Relaxed structures: VMo4GeSi2

Films of VMo4GeSi2 with (101) faces were cut to different thicknesses. Each has the bulk's composition, and bare surfaces. Indices refer to the conventional cell of the ordered crystal (I4/mcm). The in-plane lattice was held at the bulk's, and all atoms relaxed.

VMo4GeSi2 (I4/mcm), relaxed in PBEsol:
{"group": "I4/mcm", "cell": {"a": 9.646, "c": 4.818}, "sites": [["Ge", "4a", 0, 0, 0.25], ["Mo", "16k", 0.0793, 0.2314, 0], ["Si", "8h", 0.1625, 0.3375, 0.5], ["V", "4b", 0, 0.5, 0.25]]}

The (101) surface of VMo4GeSi2 (I4/mcm), 4.3 Å film, relaxed in r2SCAN:
16
Lattice="7.2682 -0.0001 0 -0.8061 7.2233 0 0 0 16.6266" pbc="T T F"
Ge 0.35 6.129 6.762
Si 4.608 0.156 7.013
Si 1.764 2.592 7.031
Mo 5.23 5.303 7.197
Mo 6.926 1.074 7.288
V 4.234 2.729 7.474
Mo 2.545 5.058 7.487
Mo -0.202 3.753 8.191
Mo 2.62 0.586 8.436
Mo 6.335 6.504 9.139
V 5.452 1.61 9.153
Mo 2.76 3.265 9.338
Mo 3.65 6.26 9.429
Si 0.654 1.748 9.595
Si 5.078 4.183 9.613
Ge 1.262 5.434 9.865

The (101) surface of VMo4GeSi2 (I4/mcm), 4.3 Å film, relaxed in PBEsol:
16
Lattice="7.2339 0 0 -0.8021 7.1893 0 0 0 16.6266" pbc="T T F"
Ge 0.358 6.122 6.782
Si 4.565 0.165 7.004
Si 1.761 2.574 7.036
Mo 5.204 5.291 7.208
Mo 6.882 1.074 7.29
V 4.228 2.727 7.484
Mo 2.54 5.038 7.481
Mo -0.193 3.742 8.175
Mo 2.6 0.577 8.451
V 5.412 1.592 9.142
Mo 6.298 6.47 9.145
Mo 2.758 3.245 9.337
Mo 3.634 6.217 9.419
Si 0.646 1.745 9.591
Si 5.075 4.154 9.623
Ge 1.247 5.386 9.845

The (101) surface of VMo4GeSi2 (I4/mcm), 6.5 Å film, relaxed in r2SCAN:
24
Lattice="7.2682 -0.0001 0 -0.8061 7.2233 0 0 0 18.7816" pbc="T T F"
Mo 5.303 5.081 6.741
Ge 0.486 6.191 6.825
Si 2.006 2.621 7.072
Mo 7.061 1.203 7.282
V 4.525 2.649 7.273
Mo 2.84 4.989 7.539
Si 4.845 0.019 7.552
Mo -0.185 3.722 7.984
Mo 2.603 0.608 8.597
Si 4.823 4.271 9.136
Mo 6.067 6.507 9.137
V 5.212 1.771 9.391
Ge 1.195 5.406 9.391
Si 0.472 1.662 9.646
Mo 2.556 3.146 9.645
Mo 3.539 6.273 10.184
Mo -0.325 3.847 10.798
Si 3.511 1.212 11.23
Mo 0.599 6.995 11.243
V 6.16 1.186 11.509
Mo 4.442 3.546 11.5
Si 5.606 5.902 11.709
Mo 1.224 2.229 12.041
Ge 2.054 4.788 11.957

The (101) surface of VMo4GeSi2 (I4/mcm), 6.5 Å film, relaxed in PBEsol:
24
Lattice="7.2339 0 0 -0.8021 7.1893 0 0 0 18.7816" pbc="T T F"
Mo 5.275 5.086 6.76
Ge 0.488 6.167 6.828
Si 1.989 2.606 7.083
Mo 7.028 1.184 7.284
V 4.5 2.634 7.296
Mo 2.827 4.966 7.541
Si 4.811 0.028 7.558
Mo -0.187 3.707 7.984
Mo 2.581 0.598 8.6
Si 4.805 4.257 9.141
Mo 6.042 6.482 9.136
V 5.188 1.763 9.391
Ge 1.184 5.374 9.391
Si 0.474 1.659 9.641
Mo 2.549 3.136 9.645
Mo 3.517 6.232 10.182
Mo -0.32 3.826 10.797
Si 3.505 1.196 11.224
Mo 0.596 6.961 11.24
V 6.13 1.177 11.486
Mo 4.408 3.528 11.498
Si 5.578 5.867 11.698
Mo 1.246 2.219 12.021
Ge 2.049 4.77 11.953

The (101) surface of VMo4GeSi2 (I4/mcm), 8.6 Å film, relaxed in r2SCAN:
32
Lattice="7.2682 -0.0001 0 -0.8061 7.2233 0 0 0 20.9367" pbc="T T F"
Mo 5.321 5.132 6.824
Ge 0.481 6.145 6.772
Si 1.971 2.593 7.007
Mo 7.073 1.118 7.325
V 4.498 2.65 7.259
Si 4.804 0.033 7.517
Mo 2.797 4.943 7.515
Mo -0.201 3.663 7.996
Mo 2.567 0.596 8.516
Si 4.831 4.27 9.18
Mo 6.052 6.566 9.183
Ge 1.144 5.441 9.34
V 5.217 1.783 9.366
Mo 2.584 3.158 9.538
Si 0.525 1.677 9.793
Mo 3.577 6.314 10.127
Mo -0.354 3.807 10.809
Si 3.504 1.22 11.143
Mo 0.639 6.963 11.399
V 6.081 1.114 11.571
Ge 2.079 4.68 11.597
Mo 4.439 3.554 11.754
Si 5.66 5.85 11.757
Mo 1.463 2.301 12.421
Mo 3.424 6.458 12.941
Si 6.494 2.864 13.42
Mo 0.426 5.178 13.422
Mo 4.224 1.779 13.611
V 6.8 0.248 13.678
Si 2.058 0.304 13.93
Mo 5.171 4.988 14.112
Ge 2.742 3.976 14.165

The (101) surface of VMo4GeSi2 (I4/mcm), 8.6 Å film, relaxed in PBEsol:
32
Lattice="7.2339 0 0 -0.8021 7.1893 0 0 0 20.9367" pbc="T T F"
Mo 5.297 5.13 6.838
Ge 0.488 6.126 6.784
Si 1.959 2.584 7.021
Mo 7.047 1.11 7.336
V 4.479 2.637 7.286
Si 4.778 0.043 7.534
Mo 2.796 4.927 7.522
Mo -0.198 3.652 8.003
Mo 2.549 0.595 8.532
Si 4.814 4.258 9.185
Mo 6.028 6.536 9.194
Ge 1.139 5.413 9.341
V 5.19 1.778 9.376
Mo 2.575 3.145 9.544
Si 0.525 1.669 9.794
Mo 3.557 6.283 10.128
Mo -0.348 3.79 10.808
Si 3.486 1.215 11.143
Mo 0.633 6.928 11.393
V 6.055 1.105 11.561
Ge 2.069 4.66 11.595
Mo 4.414 3.537 11.743
Si 5.628 5.815 11.752
Mo 1.462 2.288 12.405
Mo 3.407 6.421 12.934
Si 6.466 2.841 13.403
Mo 0.413 5.146 13.414
Mo 4.198 1.774 13.601
V 6.766 0.246 13.65
Si 2.052 0.3 13.915
Mo 5.146 4.943 14.099
Ge 2.72 3.947 14.152

The (101) surface of VMo4GeSi2 (I4/mcm), 10.8 Å film, relaxed in r2SCAN:
40
Lattice="7.2682 -0.0001 0 -0.8061 7.2233 0 0 0 23.0917" pbc="T T F"
Mo 5.318 5.113 6.784
Ge 0.471 6.18 6.796
Si 1.991 2.577 6.975
V 4.516 2.638 7.234
Mo 7.075 1.138 7.318
Si 4.827 0.017 7.524
Mo 2.804 4.937 7.502
Mo -0.169 3.67 7.968
Mo 2.604 0.617 8.556
Si 4.855 4.258 9.129
Mo 6.034 6.543 9.245
V 5.24 1.787 9.349
Ge 1.135 5.476 9.313
Mo 2.598 3.193 9.497
Si 0.515 1.685 9.744
Mo 3.617 6.306 10.121
Mo -0.352 3.84 10.794
Si 3.535 1.233 11.151
Mo 0.616 6.997 11.416
V 6.071 1.109 11.546
Ge 2.042 4.73 11.546
Mo 4.452 3.564 11.675
Si 5.669 5.826 11.941
Mo 1.422 2.252 12.298
Mo 3.434 6.47 12.97
Si 6.453 2.875 13.348
Mo 0.452 5.113 13.594
V 6.837 0.358 13.743
Mo 4.207 1.675 13.847
Ge 2.883 3.911 13.778
Si 2.066 0.25 13.963
Mo 5.16 4.833 14.536
Mo 1.233 2.415 15.124
Mo 2.163 5.511 15.59
Si 4.317 6.976 15.568
Mo 5.988 2.11 15.773
V -0.312 6.957 15.857
Si -0.092 4.441 16.117
Mo 2.865 0.805 16.308
Ge 3.657 3.33 16.296

The (101) surface of VMo4GeSi2 (I4/mcm), 10.8 Å film, relaxed in PBEsol:
40
Lattice="7.2339 0 0 -0.8021 7.1893 0 0 0 23.0917" pbc="T T F"
Mo 5.295 5.108 6.805
Ge 0.481 6.158 6.812
Si 1.973 2.563 6.999
Mo 7.049 1.117 7.335
V 4.494 2.611 7.275
Si 4.802 0.02 7.547
Mo 2.803 4.916 7.513
Mo -0.172 3.656 7.982
Mo 2.589 0.611 8.577
Si 4.834 4.251 9.14
Ge 1.13 5.442 9.318
Mo 6.012 6.515 9.267
V 5.213 1.784 9.365
Mo 2.589 3.174 9.511
Si 0.516 1.676 9.752
Mo 3.593 6.272 10.132
Mo -0.35 3.82 10.797
Si 3.514 1.223 11.158
Mo 0.614 6.954 11.417
V 6.043 1.105 11.546
Ge 2.028 4.703 11.546
Mo 4.422 3.547 11.675
Si 5.639 5.794 11.934
Mo 1.414 2.241 12.295
Mo 3.414 6.432 12.96
Si 6.421 2.865 13.34
Mo 0.446 5.091 13.581
V 6.81 0.355 13.726
Mo 4.189 1.674 13.825
Ge 2.862 3.893 13.774
Si 2.07 0.252 13.952
Mo 5.133 4.807 14.514
Mo 1.231 2.401 15.11
Si 4.3 6.941 15.545
Mo 2.153 5.497 15.579
Mo 5.944 2.106 15.757
V -0.324 6.922 15.816
Si -0.093 4.411 16.093
Mo 2.871 0.806 16.287
Ge 3.646 3.327 16.279
